Relaxed point defects in Zn2Si2SbAs3 (C2)

Each is one defect in a periodic cell, named by the atoms that it adds and removes. Nearby atoms may have rearranged, and its site needn't be the most stable one. Unless it was free, the lattice is the bulk crystal's, which may come from another functional.

Ga in place of one Si atom (As36GaSb12Si23Zn24, charge -1), relaxed in r2SCAN:
96
Lattice="1.1127 8.5644 10.2535 -1.1127 8.5644 -10.2535 -12.4981 5.7096 0.0189" pbc="T T T"
As -4.909 10.086 -8.885
As -11.16 12.945 -8.879
As -2.4 7.182 -7.694
As -8.651 10.022 -7.674
Si -4.301 11.597 -7.122
Si -10.551 14.413 -7.082
As -6.161 12.93 -6.469
As -12.364 15.754 -6.427
Zn -1.682 8.562 -5.798
Zn -7.966 11.409 -5.778
Sb -3.669 10.111 -5.136
Sb -9.922 12.945 -5.095
Zn -5.628 8.568 -4.431
Zn -11.901 11.413 -4.424
Zn -5.65 14.274 -4.449
Zn -11.887 17.092 -4.438
As -1.238 7.216 -3.768
As -7.476 10.063 -3.756
As -1.219 12.927 -3.791
As -7.472 15.799 -3.772
Si -3.062 5.842 -3.109
Si -9.324 8.709 -3.097
Si -3.061 11.567 -3.132
Si -9.304 14.426 -3.108
As -4.958 7.158 -2.553
As -4.963 12.876 -2.564
As -11.219 10.021 -2.539
As -11.199 15.729 -2.531
Si -0.608 2.97 -2.012
Si -6.864 5.862 -1.986
Si -0.601 8.705 -2.005
Si -6.858 11.566 -2
Si -0.611 14.417 -2.021
Si -6.86 17.281 -1.998
As -2.442 4.358 -1.355
As -2.44 10.081 -1.366
As -2.458 15.782 -1.371
As -8.701 7.23 -1.328
As -8.689 12.947 -1.347
As -8.696 18.653 -1.345
Zn -4.273 2.86 -0.662
Zn -10.548 5.719 -0.667
Zn -4.268 8.575 -0.683
Zn -10.499 11.423 -0.654
Zn -4.284 14.279 -0.681
Zn -10.523 17.136 -0.656
Sb -0.007 1.535 -0.024
Sb -6.249 4.401 0.016
Sb -0.009 7.235 -0.004
Sb -6.23 10.114 0.002
Sb 0 12.969 -0.002
Sb -6.251 15.826 0.011
Zn -1.96 17.134 0.649
Zn -2.005 5.708 0.689
Zn -8.218 8.595 0.701
Zn -1.967 11.414 0.669
Zn -8.212 14.273 0.697
Zn -8.224 19.99 0.695
As -3.827 7.239 1.354
As -10.01 10.122 1.354
As -3.792 12.94 1.351
As -10.05 15.788 1.371
Si -5.655 5.863 2.025
Ga -11.89 8.72 2.03
Si -5.628 11.574 2.01
Si -11.887 14.407 2.017
Si -5.632 17.287 2.016
Si -11.886 20.143 2.021
As -1.285 10.018 2.549
As -1.344 4.34 2.563
As -7.551 7.169 2.578
As -7.507 12.899 2.589
Si -3.184 8.714 3.118
Si -9.405 11.575 3.102
Si -3.177 14.431 3.117
Si -9.433 17.273 3.141
As -5.016 10.089 3.778
As -11.261 12.924 3.778
As -5.01 15.804 3.783
As -11.273 18.648 3.785
Zn -0.616 5.699 4.424
Zn -0.608 11.421 4.43
Zn -6.854 8.577 4.452
Zn -6.831 14.289 4.469
Sb -2.569 7.261 5.127
Sb -8.827 10.113 5.121
Sb -2.571 12.972 5.123
Sb -8.818 15.815 5.147
Zn -4.536 11.425 5.813
Zn -10.796 14.26 5.81
As -0.127 10.081 6.451
As -6.368 12.938 6.498
Si -1.962 8.718 7.126
Si -8.209 11.559 7.13
As -3.854 10.034 7.702
As -10.096 12.873 7.7

Ag in place of one Zn atom (AgAs36Sb12Si24Zn23, charge -1), relaxed in r2SCAN:
96
Lattice="1.1127 8.5644 10.2535 -1.1127 8.5644 -10.2535 -12.4981 5.7096 0.0189" pbc="T T T"
As -4.904 10.073 -8.872
As -11.171 12.939 -8.882
As -8.644 10.03 -7.676
Si -4.289 11.568 -7.103
Si -10.533 14.455 -7.132
As -6.13 12.951 -6.492
As -12.319 15.852 -6.499
Ag -1.648 8.536 -5.795
Zn -7.96 11.438 -5.794
Sb -3.681 10.122 -5.112
Sb -9.939 12.976 -5.13
Zn -5.636 8.58 -4.44
Zn -11.898 11.425 -4.421
Zn -5.653 14.27 -4.448
Zn -11.897 17.126 -4.437
As -7.483 10.082 -3.764
As -1.233 12.932 -3.779
As -7.479 15.796 -3.771
As -1.221 7.175 -3.694
Si -3.051 5.839 -3.072
Si -9.318 8.716 -3.095
Si -3.091 11.579 -3.127
Si -9.316 14.422 -3.124
As -4.955 7.167 -2.557
As -11.219 15.715 -2.559
As -11.215 10.02 -2.546
As -4.972 12.9 -2.542
Si -0.613 3 -1.992
Si -6.848 5.863 -1.993
Si -0.616 8.693 -1.988
Si -6.86 11.574 -1.999
Si -0.611 14.413 -2.011
Si -6.855 17.281 -2.002
As -2.451 10.089 -1.365
As -8.697 12.949 -1.353
As -2.451 15.793 -1.374
As -2.463 4.341 -1.313
As -8.697 7.22 -1.342
As -8.692 18.65 -1.343
Zn -10.532 5.717 -0.654
Zn -4.27 8.574 -0.681
Zn -10.527 11.446 -0.682
Zn -4.281 14.287 -0.664
Zn -10.517 17.113 -0.688
Zn -4.279 2.832 -0.643
Sb -0.002 1.548 0.013
Sb -6.244 4.4 0.009
Sb -6.254 10.102 -0.001
Sb -12.489 12.978 0.043
Sb -6.249 15.833 0.016
Sb -12.481 18.648 -0.004
Zn -1.951 5.707 0.697
Zn -8.225 8.566 0.688
Zn -1.969 11.414 0.668
Zn -8.214 14.276 0.689
Zn -1.976 17.113 0.666
Zn -8.224 19.995 0.696
As -3.781 7.235 1.345
As -10.037 10.119 1.336
As -3.81 12.918 1.353
As -10.042 15.796 1.372
Si -5.621 5.874 2.001
Si -11.85 8.735 2.015
Si -5.642 11.558 2.003
Si -11.875 14.426 2.045
Si -5.631 17.279 2.029
Si -11.908 20.123 1.999
As -1.307 15.698 2.506
As -1.272 4.307 2.572
As -7.51 7.176 2.561
As -1.278 10.033 2.567
As -7.528 12.88 2.577
Si -3.175 8.719 3.116
Si -9.426 11.572 3.133
Si -3.168 14.41 3.1
Si -9.431 17.289 3.139
As -5.014 10.087 3.778
As -11.257 12.945 3.811
As -5.001 15.787 3.781
As -11.27 18.659 3.784
Zn -0.592 5.712 4.449
Zn -6.846 8.575 4.453
Zn -0.597 11.435 4.453
Zn -6.834 14.285 4.458
Sb -2.57 7.257 5.119
Sb -8.816 10.118 5.147
Sb -2.554 12.987 5.138
Sb -8.809 15.827 5.143
Zn -4.517 11.435 5.811
Zn -10.773 14.282 5.841
As -0.114 10.086 6.48
As -6.357 12.944 6.493
Si -1.954 8.713 7.121
Si -8.194 11.578 7.145
As -3.846 10.029 7.696
As -10.097 12.876 7.716

Ag in place of one Zn atom (AgAs36Sb12Si24Zn23, charge +1), relaxed in r2SCAN:
96
Lattice="1.1127 8.5644 10.2535 -1.1127 8.5644 -10.2535 -12.4981 5.7096 0.0189" pbc="T T T"
As -4.899 10.061 -8.867
As -11.171 12.924 -8.901
As -8.645 10.019 -7.675
Si -4.257 11.556 -7.115
Si -10.575 14.426 -7.141
As -6.127 12.921 -6.472
As -12.364 15.911 -6.52
Zn -7.969 11.429 -5.803
Ag -1.616 8.545 -5.749
Sb -9.962 12.96 -5.129
Sb -3.663 10.136 -5.049
Zn -11.943 11.422 -4.458
Zn -5.665 14.276 -4.454
Zn -5.633 8.523 -4.448
Zn -11.913 17.14 -4.413
As -7.462 10.093 -3.777
As -1.233 12.955 -3.764
As -7.497 15.792 -3.77
As -1.304 7.157 -3.67
Si -3.124 5.794 -3.059
Si -9.321 8.721 -3.118
Si -3.072 11.606 -3.066
Si -9.333 14.418 -3.128
As -11.235 10.038 -2.553
As -11.245 15.707 -2.563
As -4.989 7.156 -2.537
As -4.983 12.917 -2.547
Si -0.623 2.998 -2.004
Si -6.882 5.848 -1.987
Si -0.645 8.706 -1.978
Si -6.857 11.578 -1.997
Si -0.604 14.427 -1.992
Si -6.865 17.267 -1.997
As -8.703 12.948 -1.359
As -2.472 4.326 -1.307
As -8.708 7.233 -1.344
As -2.463 10.094 -1.322
As -2.451 15.787 -1.348
As -8.703 18.633 -1.343
Zn -10.527 5.716 -0.668
Zn -4.287 8.573 -0.669
Zn -10.531 11.451 -0.691
Zn -4.278 14.284 -0.652
Zn -10.515 17.098 -0.69
Zn -4.291 2.814 -0.645
Sb 0 1.54 0.001
Sb -6.253 4.381 0.013
Sb -0.014 7.244 0.022
Sb -6.258 10.107 0.002
Sb -6.253 15.817 0.016
Sb -12.483 18.631 -0.01
Zn -1.998 5.712 0.688
Zn -8.221 8.562 0.687
Zn -1.964 11.424 0.708
Zn -8.22 14.265 0.686
Zn -1.967 17.117 0.684
Zn -8.223 19.974 0.693
As -10.026 10.121 1.328
As -3.815 7.23 1.359
As -3.803 12.926 1.362
As -10.046 15.784 1.364
Si -5.644 5.85 2.009
Si -11.875 8.783 1.967
Si -5.642 11.564 2.011
Si -11.884 14.428 2.031
Si -5.638 17.271 2.028
Si -11.882 20.094 1.988
As -1.254 15.684 2.528
As -1.279 4.339 2.569
As -7.544 7.162 2.573
As -1.283 10.022 2.577
As -7.522 12.89 2.578
Si -3.181 8.711 3.127
Si -9.424 11.582 3.122
Si -3.151 14.405 3.123
Si -9.423 17.267 3.133
As -5.027 10.075 3.772
As -11.26 12.942 3.791
As -4.997 15.778 3.775
As -11.27 18.63 3.776
Zn -0.594 5.725 4.456
Zn -6.854 8.565 4.45
Zn -0.597 11.42 4.458
Zn -6.831 14.273 4.47
Sb -2.575 7.249 5.132
Sb -8.823 10.111 5.125
Sb -2.576 12.946 5.142
Sb -8.814 15.809 5.14
Zn -4.544 11.398 5.811
Zn -10.787 14.271 5.831
As -0.124 10.073 6.487
As -6.369 12.919 6.494
Si -1.964 8.707 7.141
Si -8.213 11.557 7.151
As -3.86 10.012 7.703
As -10.101 12.875 7.707

Ag in place of one Zn atom (AgAs36Sb12Si24Zn23, atomic moments summing to 0.6 μB), relaxed in r2SCAN:
96
Lattice="1.1127 8.5644 10.2535 -1.1127 8.5644 -10.2535 -12.4981 5.7096 0.0189" pbc="T T T"
As -4.907 10.069 -8.874
As -11.177 12.935 -8.886
As -8.651 10.027 -7.672
Si -4.269 11.559 -7.117
Si -10.567 14.439 -7.127
As -6.124 12.932 -6.472
As -12.349 15.895 -6.492
Ag -1.632 8.524 -5.772
Zn -7.969 11.437 -5.798
Sb -3.679 10.127 -5.068
Sb -9.954 12.971 -5.122
Zn -5.639 8.523 -4.447
Zn -11.93 11.429 -4.446
Zn -5.654 14.279 -4.446
Zn -11.892 17.137 -4.41
As -7.463 10.087 -3.777
As -1.224 12.946 -3.769
As -7.485 15.796 -3.766
As -1.27 7.18 -3.663
Si -3.09 5.815 -3.062
Si -9.316 8.719 -3.108
Si -3.064 11.596 -3.084
Si -9.319 14.419 -3.12
As -11.228 10.033 -2.552
As -4.972 7.161 -2.538
As -4.974 12.903 -2.545
As -11.223 15.712 -2.547
Si -0.623 2.998 -1.998
Si -6.87 5.858 -1.987
Si -0.624 8.705 -1.965
Si -6.857 11.571 -1.997
Si -0.605 14.423 -2.002
Si -6.86 17.279 -1.996
As -8.697 12.945 -1.351
As -2.451 15.791 -1.366
As -2.468 4.338 -1.307
As -8.706 7.23 -1.34
As -2.454 10.094 -1.331
As -8.697 18.649 -1.338
Zn -10.534 5.722 -0.653
Zn -4.28 8.575 -0.67
Zn -10.528 11.444 -0.685
Zn -4.279 14.289 -0.656
Zn -10.517 17.117 -0.676
Zn -4.289 2.831 -0.646
Sb -0.008 1.546 0.009
Sb -6.25 4.397 0.016
Sb -6.258 10.104 0.005
Sb -6.254 15.828 0.016
Sb -12.486 18.647 -0.003
Sb -12.491 12.966 0.051
Zn -1.966 5.711 0.696
Zn -8.22 8.561 0.691
Zn -1.963 11.422 0.697
Zn -8.218 14.269 0.693
Zn -1.982 17.111 0.667
Zn -8.226 19.993 0.7
As -10.028 10.117 1.335
As -3.795 7.231 1.352
As -3.812 12.916 1.355
As -10.047 15.79 1.371
Si -5.63 5.86 2.012
Si -11.858 8.755 1.993
Si -5.642 11.555 2.011
Si -11.88 14.426 2.047
Si -5.641 17.277 2.028
Si -11.907 20.117 1.994
As -1.303 15.691 2.51
As -1.27 4.32 2.57
As -7.534 7.161 2.573
As -1.282 10.026 2.579
As -7.528 12.878 2.579
Si -3.183 8.714 3.122
Si -9.43 11.575 3.133
Si -3.171 14.401 3.103
Si -9.433 17.279 3.138
As -5.022 10.081 3.782
As -11.263 12.942 3.809
As -5.008 15.778 3.772
As -11.278 18.65 3.778
Zn -0.598 5.72 4.455
Zn -6.849 8.568 4.454
Zn -0.602 11.432 4.458
Zn -6.842 14.28 4.463
Sb -2.573 7.259 5.126
Sb -8.812 10.116 5.143
Sb -2.569 12.972 5.139
Sb -8.816 15.821 5.144
Zn -4.531 11.423 5.815
Zn -10.78 14.278 5.841
As -0.12 10.08 6.483
As -6.365 12.938 6.495
Si -1.96 8.711 7.13
Si -8.202 11.572 7.152
As -3.852 10.025 7.7
As -10.097 12.883 7.719

In in place of one Si atom (As36InSb12Si23Zn24, charge -1), relaxed in r2SCAN:
96
Lattice="1.1127 8.5644 10.2535 -1.1127 8.5644 -10.2535 -12.4981 5.7096 0.0189" pbc="T T T"
As -4.92 10.092 -8.875
As -11.166 12.942 -8.874
As -2.397 7.179 -7.706
As -8.657 10.014 -7.679
Si -4.349 11.609 -7.104
Si -10.532 14.372 -7.052
As -6.204 12.934 -6.454
As -12.33 15.659 -6.303
Zn -1.703 8.51 -5.778
Zn -7.97 11.373 -5.77
Sb -3.669 10.109 -5.142
Sb -9.907 12.911 -5.069
Zn -5.658 14.277 -4.452
Zn -5.624 8.569 -4.424
Zn -11.909 11.401 -4.421
Zn -11.869 17.092 -4.381
As -1.216 12.922 -3.785
As -7.474 15.805 -3.769
As -1.243 7.193 -3.745
As -7.473 10.052 -3.741
Si -3.073 5.829 -3.099
Si -9.322 8.697 -3.093
Si -3.06 11.562 -3.136
Si -9.297 14.427 -3.107
As -4.962 7.154 -2.551
As -4.963 12.869 -2.583
As -11.218 10.008 -2.54
As -11.186 15.717 -2.497
Si -0.617 2.959 -2.045
Si -6.864 5.858 -1.98
Si -0.594 8.695 -1.995
Si -6.849 11.565 -2
Si -0.613 14.415 -2.021
Si -6.857 17.284 -1.996
As -2.442 4.344 -1.353
As -2.426 10.084 -1.37
As -8.666 12.961 -1.352
As -2.477 15.763 -1.384
As -8.695 7.228 -1.317
As -8.697 18.649 -1.346
Zn -4.276 2.855 -0.657
Zn -10.524 5.686 -0.693
Zn -4.253 8.578 -0.697
Zn -10.487 11.449 -0.691
Zn -4.292 14.253 -0.698
Zn -10.511 17.13 -0.639
Sb -0.042 1.453 -0.118
Sb -6.252 4.396 0.021
Sb -0.007 7.218 0.001
Sb -6.196 10.124 -0.003
Sb -6.24 15.823 0.005
Sb -12.495 18.674 0.009
Zn -2.003 17.114 0.643
Zn -2.038 5.732 0.678
Zn -8.16 8.59 0.698
Zn -1.968 11.416 0.664
Zn -8.203 14.278 0.704
Zn -8.23 19.988 0.697
As -9.886 10.202 1.306
As -3.853 7.256 1.355
As -3.787 12.945 1.352
As -10.048 15.78 1.383
Si -5.667 5.864 2.028
In -11.883 8.72 2.04
Si -5.619 11.582 2.012
Si -11.89 14.405 2.015
Si -5.637 17.282 2.017
Si -11.888 20.131 2.018
As -1.294 10.009 2.535
As -1.459 4.422 2.602
As -7.561 7.159 2.592
As -7.476 12.927 2.6
Si -3.19 8.716 3.121
Si -9.369 11.606 3.1
Si -3.166 14.43 3.121
Si -9.431 17.265 3.149
As -5.016 10.096 3.78
As -11.254 12.92 3.771
As -4.991 15.81 3.783
As -11.273 18.64 3.786
Zn -6.845 8.575 4.45
Zn -0.614 11.408 4.407
Zn -0.614 5.725 4.457
Zn -6.804 14.302 4.484
Sb -2.579 7.268 5.133
Sb -8.823 10.108 5.11
Sb -2.568 12.961 5.125
Sb -8.819 15.802 5.153
Zn -4.536 11.424 5.819
Zn -10.801 14.254 5.807
As -0.138 10.074 6.423
As -6.366 12.937 6.503
Si -1.97 8.72 7.127
Si -8.204 11.549 7.124
As -3.854 10.035 7.707
As -10.093 12.854 7.683

Cr in place of one Si atom (As18CrSb6Si11Zn12, charge +2, atomic moments summing to 2 μB), loosely relaxed in r2SCAN:
48
Lattice="3.6809 -8.5644 5.122 3.6809 8.5644 5.122 -5.1363 0 10.263" pbc="T T T"
As 1.224 -4.176 3.788
As 1.252 1.46 3.768
Zn -0.598 -0.017 4.473
Sb 3.638 4.403 5.114
Sb 3.7 -6.927 5.175
Zn 1.701 -2.85 5.809
Zn 1.687 2.786 5.8
As -0.109 -1.32 6.493
Si 4.308 0.133 7.122
Si 4.306 5.844 7.118
Cr 4.344 -5.469 7.221
As 2.303 -4.287 7.685
As 2.409 1.453 7.694
As 2.418 7.17 7.703
Si 0.521 5.854 8.232
Si 0.408 -5.548 8.263
Si 0.493 0.151 8.268
As 4.919 -1.321 8.913
As -1.343 1.536 8.919
Zn 3.093 -2.878 9.516
Zn -3.165 -0.005 9.606
Zn 3.1 2.835 9.565
Sb 1.111 -7.01 10.245
Sb 1.119 -1.342 10.242
Sb 1.128 4.421 10.259
Zn -0.873 -2.88 10.939
Zn 5.425 -0.025 10.932
Zn -0.835 2.854 10.928
As 3.578 -4.181 11.573
As -2.675 -1.343 11.601
As 3.574 1.528 11.59
Si 1.742 -5.559 12.248
Si 1.741 0.117 12.237
Si 1.718 5.879 12.271
As -0.167 -4.265 12.818
As -0.186 1.433 12.8
As -0.167 7.229 12.825
Si -2.085 -5.576 13.376
Si -2.059 0.09 13.405
Si -2.039 5.886 13.367
As 2.373 -1.321 14.031
As 2.245 4.391 14.055
Zn 0.577 -2.862 14.645
Zn 0.446 2.816 14.686
Sb -1.412 -1.361 15.402
Zn 2.817 0.011 16.056
As 1.047 -4.119 16.709
As 0.977 1.535 16.711

Cr in place of one Si atom (As18CrSb6Si11Zn12, atomic moments summing to 2 μB), loosely relaxed in r2SCAN:
48
Lattice="3.6809 -8.5644 5.122 3.6809 8.5644 5.122 -5.1363 0 10.263" pbc="T T T"
As 1.238 -4.194 3.778
As 1.248 1.444 3.775
Zn -0.613 -0.01 4.464
Sb 3.644 4.405 5.106
Sb 3.706 -6.95 5.186
Zn 1.696 -2.836 5.806
Zn 1.69 2.818 5.792
As -0.128 -1.325 6.487
Si 4.298 0.145 7.134
Si 4.3 5.837 7.119
Cr 4.364 -5.475 7.228
As 2.325 -4.286 7.662
As 2.394 1.449 7.69
As 2.417 7.156 7.693
Si 0.438 -5.549 8.246
Si 0.503 5.859 8.23
Si 0.495 0.154 8.26
As 4.922 -1.335 8.904
As -1.343 1.531 8.917
Zn 3.085 -2.885 9.515
Zn -3.178 0.018 9.618
Zn 3.099 2.845 9.571
Sb 1.107 -7.005 10.241
Sb 1.115 -1.333 10.237
Sb 1.131 4.419 10.246
Zn -0.861 -2.881 10.925
Zn 5.425 -0.007 10.93
Zn -0.833 2.86 10.934
As 3.552 -4.198 11.585
As -2.682 -1.36 11.609
As 3.568 1.505 11.594
Si 1.729 0.135 12.237
Si 1.719 -5.557 12.258
Si 1.715 5.873 12.266
As -0.174 -4.26 12.822
As -0.188 1.423 12.803
As -0.146 7.218 12.836
Si -2.069 -5.574 13.397
Si -2.061 0.093 13.402
Si -2.03 5.898 13.362
As 2.375 -1.315 14.021
As 2.276 4.364 14.028
Zn 0.572 -2.851 14.671
Zn 0.454 2.832 14.691
Sb -1.419 -1.349 15.407
Zn 2.816 0.021 16.068
As 1.061 -4.122 16.713
As 0.976 1.526 16.732

Cr in place of one Si atom (As18CrSb6Si11Zn12, charge -2, atomic moments summing to 3.2 μB), loosely relaxed in r2SCAN:
48
Lattice="3.6809 -8.5644 5.122 3.6809 8.5644 5.122 -5.1363 0 10.263" pbc="T T T"
As 1.252 -4.179 3.728
As 1.249 1.406 3.817
Zn -0.585 -0.026 4.449
Sb 3.607 4.403 5.082
Sb 3.668 -6.899 5.194
Zn 1.632 -2.828 5.797
Zn 1.691 2.755 5.804
As -0.169 -1.301 6.509
Si 4.298 0.108 7.131
Si 4.29 5.848 7.076
Cr 4.337 -5.42 7.283
As 2.214 -4.296 7.594
As 2.425 1.432 7.726
As 2.407 7.17 7.654
Si 0.524 5.858 8.214
Si 0.392 -5.518 8.274
Si 0.497 0.162 8.272
As 4.928 -1.38 8.886
As -1.309 1.562 8.939
Zn 3.065 -2.948 9.446
Zn -3.198 0.102 9.647
Zn 3.155 2.851 9.582
Sb 1.113 -7.007 10.23
Sb 1.131 -1.345 10.24
Sb 1.21 4.445 10.243
Zn -0.871 -2.864 10.941
Zn 5.427 0.026 10.871
Zn -0.759 2.917 10.955
As 3.564 -4.215 11.572
As -2.686 -1.33 11.62
As 3.546 1.513 11.623
As -2.548 4.426 11.571
Si 1.725 0.136 12.243
Si 1.729 -5.562 12.253
Si 1.711 5.892 12.296
As -0.164 -4.264 12.822
As -0.2 1.398 12.806
As -0.133 7.249 12.869
Si -2.005 5.882 13.301
Si -2.06 -5.589 13.376
Si -2.077 0.085 13.467
As 2.384 -1.33 14.006
As 2.22 4.363 14.065
Zn 0.615 -2.878 14.709
Zn 0.41 2.816 14.695
Sb -1.41 -1.405 15.412
Zn 2.835 0.011 16.063
As 0.97 1.502 16.718

Cr in place of one Si atom (As18CrSb6Si11Zn12, charge -4, atomic moments summing to 3.4 μB), loosely relaxed in r2SCAN:
48
Lattice="3.6809 -8.5644 5.122 3.6809 8.5644 5.122 -5.1363 0 10.263" pbc="T T T"
As 1.265 -4.2 3.734
As 1.269 1.391 3.799
Zn -0.585 -0.014 4.434
Sb 3.568 4.428 5.079
Sb 3.702 -6.887 5.203
Zn 1.62 -2.811 5.789
Zn 1.691 2.727 5.781
As -0.174 -1.28 6.496
Si 4.299 0.111 7.145
Si 4.289 5.835 7.098
Cr 4.327 -5.374 7.349
As 2.178 -4.231 7.63
As 2.405 7.166 7.645
As 2.434 1.439 7.736
Si 0.529 5.841 8.195
Si 0.387 -5.483 8.281
Si 0.503 0.171 8.259
As 4.91 -1.385 8.878
As -1.311 1.548 8.948
Zn 3.065 -2.955 9.465
Zn -3.204 0.1 9.649
Zn 3.184 2.825 9.608
Sb 1.12 -6.992 10.224
Sb 1.23 4.44 10.237
Sb 1.129 -1.327 10.255
Zn 5.466 0.035 10.836
Zn -0.871 -2.886 10.911
Zn -0.746 2.911 10.949
As 3.567 -4.243 11.563
As -2.68 -1.354 11.606
As -2.526 4.405 11.602
As 3.564 1.501 11.653
Si 1.728 -5.562 12.272
Si 1.724 0.155 12.27
Si 1.706 5.914 12.299
As -0.178 -4.273 12.813
As -0.209 1.393 12.81
As -0.124 7.278 12.849
Si -1.999 5.915 13.272
Si -2.053 -5.63 13.366
Si -2.073 0.06 13.45
As 2.38 -1.346 14.008
As 2.173 4.348 14.053
Zn 0.623 -2.916 14.733
Zn 0.353 2.831 14.701
Sb -1.397 -1.417 15.42
Zn 2.829 0.023 16.037
As 0.958 1.514 16.684

Cr in place of one Si atom (As18CrSb6Si11Zn12, charge -3, atomic moments summing to 3.7 μB), loosely relaxed in r2SCAN:
48
Lattice="3.6809 -8.5644 5.122 3.6809 8.5644 5.122 -5.1363 0 10.263" pbc="T T T"
As 1.27 -4.194 3.73
As 1.261 1.388 3.823
Zn -0.592 -0.02 4.443
Sb 3.576 4.425 5.074
Sb 3.711 -6.895 5.204
Zn 1.623 -2.826 5.808
Zn 1.689 2.742 5.792
As -0.179 -1.291 6.506
Si 4.296 0.106 7.123
Si 4.291 5.837 7.08
Cr 4.341 -5.398 7.347
As 2.203 -4.242 7.637
As 2.406 7.168 7.649
As 2.428 1.432 7.73
Si 0.526 5.852 8.208
Si 0.4 -5.478 8.275
Si 0.494 0.162 8.277
As 4.919 -1.375 8.877
As -1.306 1.557 8.952
Zn 3.065 -2.937 9.461
Zn -3.204 0.088 9.633
Zn 3.176 2.838 9.592
Sb 1.114 -6.989 10.22
Sb 1.218 4.43 10.231
Sb 1.126 -1.33 10.255
Zn 5.467 0.036 10.847
Zn -0.877 -2.879 10.922
Zn -0.761 2.917 10.968
As 3.56 -4.224 11.566
As -2.682 -1.349 11.614
As 3.564 1.517 11.638
As -2.547 4.418 11.588
Si 1.725 0.157 12.246
Si 1.729 -5.566 12.261
Si 1.703 5.892 12.281
As -0.173 -4.275 12.813
As -0.207 1.388 12.815
As -0.124 7.26 12.847
Si -2.007 5.903 13.281
Si -2.049 -5.63 13.38
Si -2.08 0.059 13.468
As 2.383 -1.331 13.998
As 2.19 4.355 14.053
Zn 0.627 -2.903 14.715
Zn 0.365 2.832 14.693
Sb -1.401 -1.426 15.416
Zn 2.835 0.024 16.044
As 0.955 1.51 16.688

Cr in place of one Si atom (As18CrSb6Si11Zn12, charge -1, atomic moments summing to 2.6 μB), loosely relaxed in r2SCAN:
48
Lattice="3.6809 -8.5644 5.122 3.6809 8.5644 5.122 -5.1363 0 10.263" pbc="T T T"
As 1.243 -4.183 3.756
As 1.16 1.334 3.821
Zn -0.641 -0.117 4.507
Sb 3.622 4.395 5.067
Sb 3.71 -6.919 5.225
Zn 1.707 -2.864 5.821
Zn 1.67 2.779 5.758
As -0.129 -1.369 6.531
Si 4.294 0.142 7.136
Si 4.288 5.829 7.087
Cr 4.472 -5.479 7.302
As 2.357 -4.317 7.637
As 2.396 1.454 7.693
As 2.401 7.141 7.669
Si 0.501 5.853 8.219
Si 0.471 -5.543 8.255
Si 0.493 0.16 8.264
As 4.924 -1.33 8.907
As -1.332 1.547 8.925
Zn 3.08 -2.901 9.488
Zn -3.186 0.063 9.633
Zn 3.105 2.869 9.567
Sb 1.117 -7.023 10.243
Sb 1.125 -1.325 10.239
Sb 1.127 4.423 10.255
Zn -0.863 -2.875 10.92
Zn 5.435 0.033 10.916
Zn -0.871 2.903 10.959
As 3.553 -4.207 11.577
As -2.688 -1.358 11.605
As 3.559 1.529 11.593
Si 1.726 -5.563 12.249
Si 1.722 0.169 12.226
Si 1.712 5.86 12.293
As -0.167 -4.263 12.807
As -0.221 1.42 12.808
As -0.13 7.235 12.858
Si -2.028 5.922 13.324
Si -2.054 -5.575 13.414
Si -2.097 0.084 13.427
As 2.395 -1.283 13.991
As 2.285 4.339 14.044
Zn 0.601 -2.798 14.613
Zn 0.452 2.821 14.697
Sb -1.413 -1.36 15.404
Zn 2.823 0.02 16.074
As 1.042 -4.024 16.645
As 0.979 1.521 16.745

Cr in place of one Si atom (As18CrSb6Si11Zn12, charge +1, atomic moments summing to 1.4 μB), loosely relaxed in r2SCAN:
48
Lattice="3.6809 -8.5644 5.122 3.6809 8.5644 5.122 -5.1363 0 10.263" pbc="T T T"
As 1.265 1.468 3.75
As 1.222 -4.185 3.788
Zn -0.603 0.012 4.475
Sb 3.639 4.395 5.11
Sb 3.703 -6.928 5.182
Zn 1.698 -2.831 5.809
Zn 1.678 2.804 5.803
As -0.121 -1.319 6.496
Si 4.295 0.149 7.135
Si 4.29 5.84 7.122
Cr 4.348 -5.473 7.214
As 2.328 -4.292 7.679
As 2.39 1.448 7.698
As 2.422 7.168 7.713
Si 0.514 5.863 8.236
Si 0.427 -5.543 8.25
Si 0.483 0.154 8.271
As 4.916 -1.326 8.911
As -1.357 1.533 8.922
Zn 3.095 -2.884 9.53
Zn -3.171 -0.012 9.616
Zn 3.089 2.845 9.566
Sb 1.107 -7.004 10.246
Sb 1.118 -1.345 10.24
Sb 1.12 4.425 10.263
Zn -0.872 -2.882 10.932
Zn 5.423 -0.03 10.936
Zn -0.845 2.868 10.926
As 3.559 -4.196 11.594
As -2.686 -1.36 11.61
As 3.576 1.521 11.588
Si 1.737 0.124 12.231
Si 1.715 -5.551 12.258
Si 1.716 5.884 12.273
As -0.177 -4.26 12.833
As -0.185 1.433 12.793
As -0.168 7.219 12.831
Si -2.09 -5.569 13.384
Si -2.05 0.094 13.396
Si -2.043 5.894 13.374
As 2.383 -1.312 14.026
As 2.263 4.375 14.039
Zn 0.569 -2.83 14.656
Zn 0.449 2.828 14.686
Sb -1.42 -1.344 15.41
Zn 2.805 0.027 16.068
As 1.028 -4.115 16.718
As 0.966 1.531 16.726
